Relaxed structures from a DFT study of the reaction O-Hf(C5H5)(NMe2)2* + H → O-Hf(C5H5)(NMe2)* + HNMe2 (ligand's removal by a hydrogen atom; following O-H* + HfCp(NMe2)3 → O-Hf(C5H5)(NMe2)2* + HNMe2; the grafted Hf is bonded to one O of the surface) on α-cristobalite SiO2(101) with 4.9 single silanols per nm²

They can include metastable forms and reference structures, such as a clean host or a free molecule. Learned potentials proposed many of the starting structures, and made any amorphous part.

A slab (C7H26HfNO64Si32, net moment 1 μB), relaxed in r2SCAN+rVV10 with the first 40 atoms held:
131
Lattice="12.8567 0 0 -2.0524 12.6918 0 0 0 25" pbc="T T F"
H 7.08 2.814 6
H 3.353 5.987 6
H -0.375 9.16 6
H 8.755 12.333 6
H 1.73 0.184 6.474
H 10.859 3.357 6.474
H 7.132 6.53 6.474
H 3.405 9.703 6.474
O 5.86 1.102 7.332
O 2.133 4.275 7.332
O 11.262 7.448 7.332
O 7.535 10.621 7.332
Si 6.589 2.542 7.355
Si 2.862 5.715 7.355
Si -0.866 8.888 7.355
Si 8.264 12.061 7.355
Si 2.254 0.294 7.843
O 9.266 0.518 7.774
Si 11.383 3.467 7.843
O 5.539 3.691 7.774
Si 7.656 6.64 7.843
O 1.812 6.864 7.774
Si 3.929 9.813 7.843
O 10.942 10.037 7.774
O 0 2.816 7.898
O 9.129 5.989 7.898
O 5.402 9.162 7.898
O 1.675 12.335 7.898
Si 5.232 0.017 8.345
O 2.383 1.84 8.29
Si 1.505 3.19 8.345
O 11.512 5.013 8.29
Si 10.634 6.363 8.345
O 7.785 8.186 8.29
Si 6.907 9.536 8.345
O 4.058 11.358 8.29
O 7.806 2.577 8.414
O 4.078 5.75 8.414
O 0.351 8.923 8.414
O 9.48 12.096 8.414
Si 9.109 1.721 8.851
O 10.407 2.679 8.864
Si 5.378 4.892 8.853
O 6.679 5.85 8.863
Si 1.651 8.064 8.854
O 2.952 9.022 8.863
Si 10.776 11.236 8.851
O -0.776 12.189 8.865
O 5.245 0.649 9.83
O 1.522 3.829 9.824
O 10.66 7.007 9.822
O 6.911 10.19 9.824
O 5.199 4.315 10.349
O 1.478 7.476 10.349
O 10.536 10.651 10.335
O 8.948 1.147 10.355
O 9.185 5.359 11.233
O 5.454 8.532 11.235
Si 4.539 0.438 11.266
O 0.074 2.175 11.26
Si 0.862 3.593 11.274
Si 9.983 6.767 11.259
Si 6.254 9.937 11.269
O 1.693 11.723 11.252
O 3.573 1.68 11.594
O -0.158 4.807 11.596
O 8.965 7.977 11.586
O 5.24 11.14 11.654
Si 9.426 1.385 11.886
Si 5.663 4.537 11.885
Si 1.931 7.72 11.887
Si 11.049 10.849 11.859
O -0.349 10.198 12.035
O 7.135 3.928 12.148
O 10.882 0.77 12.188
O 5.789 6.111 12.234
O 3.403 7.119 12.177
O 2.038 9.289 12.23
O -1.667 12.413 12.223
O 9.525 2.95 12.253
O 5.719 0.436 12.392
Si 12.448 1.115 12.396
O 2.013 3.624 12.403
Si 8.679 4.319 12.375
O 11.134 6.78 12.395
Si 4.956 7.483 12.375
O 7.415 9.954 12.394
Si 1.169 10.652 12.367
Si -0.388 5.929 12.742
Si 8.737 9.088 12.742
Si 5.019 12.327 12.719
O 8.34 0.617 12.819
Si 3.339 2.769 12.791
O 4.611 3.78 12.84
O 0.873 6.937 12.833
O 10.004 10.085 12.837
O 8.91 5 13.84
O 5.233 8.162 13.836
O 1.353 11.299 13.816
O -0.126 1.751 13.865
H 6.151 8.116 14.14
H 0.795 1.713 14.169
O 3.034 2.066 14.194
H 9.817 4.954 14.175
O -0.737 5.217 14.166
O 8.377 8.352 14.152
O 4.721 11.659 14.219
H 8.748 7.474 14.301
H 5.039 10.748 14.317
H -0.279 4.397 14.38
H 6.562 1.484 14.587
H 3.765 1.535 14.705
Hf 2.612 11.508 15.324
H 5.75 2.809 15.401
C 6.039 1.754 15.502
H 3.494 8.496 15.583
N 4.86 0.915 15.732
H 0.93 9.151 16.125
C 3.155 9.294 16.225
H 6.757 1.691 16.332
C 1.807 9.633 16.53
H 3.907 2.502 16.768
C 4.168 1.444 16.91
C 3.986 10.165 16.979
H 5.067 10.175 16.963
H 3.243 0.893 17.088
C 1.811 10.735 17.447
C 3.174 11.033 17.73
H 4.79 1.379 17.814
H 0.952 11.17 17.933
H 3.525 11.824 18.376

A slab (C7H26HfNO64Si32, net moment 1 μB), relaxed in r2SCAN+rVV10 with the first 40 atoms held:
131
Lattice="12.8567 0 0 -2.0524 12.6918 0 0 0 25" pbc="T T F"
H 7.08 2.814 6
H 3.353 5.987 6
H -0.375 9.16 6
H 8.755 12.333 6
H 1.73 0.184 6.474
H 10.859 3.357 6.474
H 7.132 6.53 6.474
H 3.405 9.703 6.474
O 5.86 1.102 7.332
O 2.133 4.275 7.332
O 11.262 7.448 7.332
O 7.535 10.621 7.332
Si 6.589 2.542 7.355
Si 2.862 5.715 7.355
Si -0.866 8.888 7.355
Si 8.264 12.061 7.355
Si 2.254 0.294 7.843
O 9.266 0.518 7.774
Si 11.383 3.467 7.843
O 5.539 3.691 7.774
Si 7.656 6.64 7.843
O 1.812 6.864 7.774
Si 3.929 9.813 7.843
O 10.942 10.037 7.774
O 0 2.816 7.898
O 9.129 5.989 7.898
O 5.402 9.162 7.898
O 1.675 12.335 7.898
Si 5.232 0.017 8.345
O 2.383 1.84 8.29
Si 1.505 3.19 8.345
O 11.512 5.013 8.29
Si 10.634 6.363 8.345
O 7.785 8.186 8.29
Si 6.907 9.536 8.345
O 4.058 11.358 8.29
O 7.806 2.577 8.414
O 4.078 5.75 8.414
O 0.351 8.923 8.414
O 9.48 12.096 8.414
Si 9.109 1.721 8.85
O 10.407 2.679 8.864
Si 5.378 4.892 8.852
O 6.679 5.85 8.863
Si 1.651 8.064 8.854
O 2.953 9.022 8.863
Si 10.776 11.236 8.851
O -0.776 12.189 8.865
O 5.242 0.647 9.831
O 1.525 3.828 9.824
O 10.66 7.008 9.822
O 6.912 10.191 9.823
O 5.199 4.314 10.349
O 10.537 10.652 10.336
O 8.945 1.147 10.355
O 1.478 7.478 10.35
O 9.186 5.356 11.231
O 5.455 8.531 11.231
Si 4.539 0.436 11.268
O 0.076 2.172 11.255
Si 0.865 3.589 11.273
Si 9.984 6.765 11.26
Si 6.254 9.935 11.267
O 1.694 11.72 11.256
O 3.574 1.677 11.599
O -0.156 4.804 11.595
O 8.965 7.974 11.589
O 5.24 11.138 11.651
Si 9.426 1.383 11.884
Si 5.664 4.536 11.885
Si 1.931 7.72 11.889
Si 11.049 10.849 11.86
O -0.35 10.198 12.038
O 7.137 3.927 12.147
O 10.882 0.767 12.18
O 5.79 6.11 12.233
O 3.404 7.119 12.176
O 2.037 9.288 12.236
O -1.667 12.413 12.226
O 9.525 2.948 12.254
O 5.721 0.435 12.392
Si 12.447 1.114 12.392
O 2.013 3.62 12.405
Si 8.681 4.318 12.374
O 11.136 6.777 12.395
Si 4.958 7.482 12.373
O 7.414 9.953 12.394
Si 1.168 10.651 12.372
Si -0.387 5.925 12.741
Si 8.737 9.087 12.743
Si 5.02 12.325 12.718
O 8.342 0.613 12.819
Si 3.341 2.766 12.795
O 4.612 3.78 12.841
O 0.874 6.933 12.833
O 10.003 10.084 12.838
O 8.913 5 13.838
O 5.238 8.162 13.832
O 1.349 11.299 13.821
O -0.135 1.757 13.86
H 6.157 8.116 14.135
H 0.783 1.715 14.17
O 3.039 2.067 14.2
H 9.82 4.954 14.172
O -0.735 5.212 14.164
O 8.375 8.354 14.154
O 4.721 11.653 14.217
H 8.748 7.478 14.307
H 5.045 10.745 14.316
H -0.284 4.387 14.374
H 6.565 1.48 14.582
H 3.77 1.534 14.71
Hf 2.618 11.5 15.322
H 5.755 2.803 15.401
C 6.046 1.748 15.5
H 3.536 8.495 15.577
N 4.869 0.908 15.733
H 0.96 9.116 16.104
C 3.183 9.288 16.218
H 6.767 1.684 16.327
C 1.829 9.608 16.517
H 3.911 2.487 16.776
C 4.185 1.433 16.918
C 3.997 10.168 16.98
H 5.079 10.195 16.968
H 3.27 0.872 17.111
C 1.812 10.707 17.436
C 3.169 11.023 17.728
H 4.819 1.377 17.814
H 0.944 11.132 17.915
H 3.505 11.817 18.378

A slab (C7H26HfNO64Si32, net moment 1 μB), relaxed in r2SCAN+rVV10 with the first 40 atoms held:
131
Lattice="12.8567 0 0 -2.0524 12.6918 0 0 0 25" pbc="T T F"
H 7.08 2.814 6
H 3.353 5.987 6
H -0.375 9.16 6
H 8.755 12.333 6
H 1.73 0.184 6.474
H 10.859 3.357 6.474
H 7.132 6.53 6.474
H 3.405 9.703 6.474
O 5.86 1.102 7.332
O 2.133 4.275 7.332
O 11.262 7.448 7.332
O 7.535 10.621 7.332
Si 6.589 2.542 7.355
Si 2.862 5.715 7.355
Si -0.866 8.888 7.355
Si 8.264 12.061 7.355
Si 2.254 0.294 7.843
O 9.266 0.518 7.774
Si 11.383 3.467 7.843
O 5.539 3.691 7.774
Si 7.656 6.64 7.843
O 1.812 6.864 7.774
Si 3.929 9.813 7.843
O 10.942 10.037 7.774
O 0 2.816 7.898
O 9.129 5.989 7.898
O 5.402 9.162 7.898
O 1.675 12.335 7.898
Si 5.232 0.017 8.345
O 2.383 1.84 8.29
Si 1.505 3.19 8.345
O 11.512 5.013 8.29
Si 10.634 6.363 8.345
O 7.785 8.186 8.29
Si 6.907 9.536 8.345
O 4.058 11.358 8.29
O 7.806 2.577 8.414
O 4.078 5.75 8.414
O 0.351 8.923 8.414
O 9.48 12.096 8.414
Si 10.777 11.236 8.85
Si 9.113 1.722 8.851
O 10.405 2.684 8.863
Si 5.376 4.89 8.858
O 6.677 5.85 8.861
Si 1.652 8.063 8.85
O 2.951 9.024 8.863
O -0.775 12.188 8.864
O 5.238 0.642 9.834
O 1.509 3.864 9.801
O 10.651 7.011 9.823
O 6.903 10.189 9.826
O 1.479 7.469 10.343
O 10.545 10.644 10.333
O 8.99 1.146 10.362
O 5.194 4.314 10.355
O 9.113 5.417 11.237
Si 4.497 0.506 11.264
O 0.061 2.238 11.262
Si 0.852 3.657 11.255
Si 9.952 6.803 11.254
O 5.413 8.567 11.254
Si 6.229 9.961 11.267
O 1.637 11.794 11.29
O 3.563 1.771 11.545
O -0.184 4.872 11.546
O 8.958 8.04 11.562
O 5.228 11.186 11.632
Si 9.445 1.431 11.895
Si 5.616 4.542 11.904
Si 1.907 7.742 11.88
Si 11.028 10.889 11.86
O -0.377 10.234 12.093
O 9.499 3.005 12.222
O 7.097 3.948 12.187
O 5.753 6.127 12.219
O 3.371 7.15 12.216
O 2.02 9.324 12.172
O -1.685 12.457 12.174
O 10.896 0.859 12.283
O 5.686 0.473 12.397
Si 12.485 1.18 12.422
O 2.011 3.74 12.358
Si 8.638 4.361 12.375
O 11.088 6.799 12.407
Si 4.931 7.499 12.386
O 7.378 9.984 12.406
Si 1.152 10.676 12.364
Si -0.416 5.96 12.721
Si 8.717 9.13 12.733
Si 5.006 12.385 12.68
O 8.328 0.666 12.808
Si 3.269 2.791 12.821
O 0.826 6.995 12.826
O 9.966 10.147 12.839
O 4.574 3.798 12.871
O 8.898 5.026 13.846
O 1.404 11.249 13.846
O 0.03 1.785 13.87
O 5.233 8.161 13.851
H 0.999 1.808 14.068
O 2.926 2.027 14.143
H 9.816 4.988 14.15
O -0.735 5.213 14.135
H 6.16 8.118 14.128
O 8.37 8.373 14.137
O 4.712 11.711 14.194
H -0.264 4.393 14.319
H 8.75 7.496 14.271
H 5.156 10.862 14.334
H 6.405 1.731 14.391
H 4.113 1.41 14.951
Hf 2.674 11.524 15.289
C 6.072 1.868 15.416
H 5.869 2.935 15.55
H 3.666 8.603 15.65
N 4.848 1.08 15.674
H 6.87 1.568 16.098
H 1.106 9.218 16.282
C 3.335 9.418 16.276
C 1.988 9.74 16.625
C 4.239 1.55 16.936
H 4.02 2.619 16.861
H 5.253 10.365 16.908
C 4.173 10.332 16.967
H 3.307 1.017 17.111
C 2.005 10.878 17.498
C 3.373 11.214 17.711
H 4.916 1.383 17.774
H 1.156 11.314 18.001
H 3.736 12.026 18.322
